Relaxed structures from a DFT study of a (100) superlattice of anatase TiO2 and ZrO2; 2 and 1 cation planes in turn, stress-free

They can include metastable forms, forms that only their symmetry keeps from distorting, and reference structures, such as a clean host or a free molecule. Many lattices were held, and may come from another functional. Learned potentials proposed many of the starting structures, and made any amorphous part.

A crystal, started in the anatase structure (Ti2ZrO6), relaxed in PBEsol with the lattice free:
{"group": "P-1", "cell": {"a": 3.851, "b": 7.813, "c": 7.897, "alpha": 94.49, "beta": 104.11, "gamma": 104.26}, "sites": [["O", "2i", 0.1707, 0.4378, 0.9035], ["O", "2i", 0.1712, 0.7522, 0.5902], ["O", "2i", 0.1717, 0.0937, 0.2496], ["O", "2i", 0.4055, 0.1543, 0.6569], ["O", "2i", 0.4248, 0.8465, 0.0034], ["O", "2i", 0.4257, 0.5027, 0.3491], ["Ti", "2i", 0.3694, 0.9506, 0.7886], ["Ti", "2i", 0.3709, 0.2895, 0.4526], ["Zr", "2i", 0.3824, 0.6318, 0.1331]]}

A crystal, started in the anatase structure (Ti2ZrO6), relaxed in r2SCAN+rVV10 with the lattice free:
{"group": "P-1", "cell": {"a": 3.864, "b": 7.823, "c": 7.889, "alpha": 94.66, "beta": 104.17, "gamma": 104.3}, "sites": [["O", "2i", 0.1696, 0.4334, 0.9056], ["O", "2i", 0.1709, 0.7512, 0.5905], ["O", "2i", 0.1713, 0.0932, 0.2493], ["O", "2i", 0.4044, 0.1534, 0.6555], ["O", "2i", 0.4244, 0.8463, 0.0027], ["O", "2i", 0.4252, 0.5021, 0.3484], ["Ti", "2i", 0.3693, 0.9503, 0.7885], ["Ti", "2i", 0.3706, 0.2895, 0.4519], ["Zr", "2i", 0.3827, 0.6323, 0.1331]]}

A crystal, started in the anatase structure (Ti2ZrO6), relaxed in LDA with the lattice free:
{"group": "P-1", "cell": {"a": 3.811, "b": 7.744, "c": 7.858, "alpha": 94.53, "beta": 104.02, "gamma": 104.24}, "sites": [["O", "2i", 0.171, 0.7525, 0.5895], ["O", "2i", 0.1713, 0.0941, 0.2484], ["O", "2i", 0.1719, 0.444, 0.8996], ["O", "2i", 0.4051, 0.1537, 0.6568], ["O", "2i", 0.4251, 0.8466, 0.0041], ["O", "2i", 0.4263, 0.5029, 0.35], ["Ti", "2i", 0.3696, 0.9504, 0.7892], ["Ti", "2i", 0.3714, 0.2895, 0.4535], ["Zr", "2i", 0.3825, 0.6314, 0.1338]]}
